Relaxed point defects in VMoC (P3m1)

Each is one defect in a periodic cell, named by the atoms that it adds and removes. Nearby atoms may have rearranged, and its site needn't be the most stable one. Unless it was free, the lattice is the bulk crystal's, which may come from another functional.

One interstitial H atom (C14HMo14V14), relaxed in r2SCAN with the lattice free:
43
Lattice="5.9472 5.1504 0 0 0 9.1458 -4.4604 -12.876 -9.1458" pbc="T T T"
Mo 0.003 -8.59 -6.905
Mo 1.488 -6.013 -6.915
C -1.472 -9.438 -5.681
C -0.006 -6.874 -5.688
V -2.949 -10.292 -4.628
V -1.488 -7.727 -4.603
V -0.021 -5.141 -4.628
H 1.488 -6.013 -4.01
Mo -2.972 -8.591 -2.33
Mo 0.001 -8.586 -2.329
Mo -1.483 -6.011 -2.33
Mo 1.488 -6.013 -2.255
Mo 0.004 -3.438 -2.329
C -1.483 -9.445 -1.099
C -0.008 -6.877 -1.075
C -1.488 -4.295 -1.099
C 1.488 -4.285 -1.075
C 0.002 -1.723 -1.099
C 2.975 -1.721 -1.104
V -2.965 -10.3 -0.02
V -1.488 -7.73 -0.028
V -0.006 -5.151 -0.02
V 1.489 -2.577 -0.028
V 2.977 -0.006 -0.028
V 4.462 2.571 -0.033
Mo -2.97 -8.585 2.241
Mo -1.489 -6.012 2.241
Mo -0.001 -3.438 2.24
Mo 1.49 -0.865 2.241
Mo 2.976 1.715 2.24
C 1.489 -4.288 3.458
C 0.002 -1.736 3.465
C 2.975 -1.721 3.474
C 1.495 0.85 3.458
C 4.448 0.862 3.465
V 1.492 -2.578 4.543
V 0.001 -0.03 4.518
V 2.974 -0.007 4.543
V 4.462 2.571 4.55
Mo 1.485 -0.861 6.815
Mo 2.974 1.711 6.817
C 1.498 0.849 8.07
V 0.002 -0.012 9.126
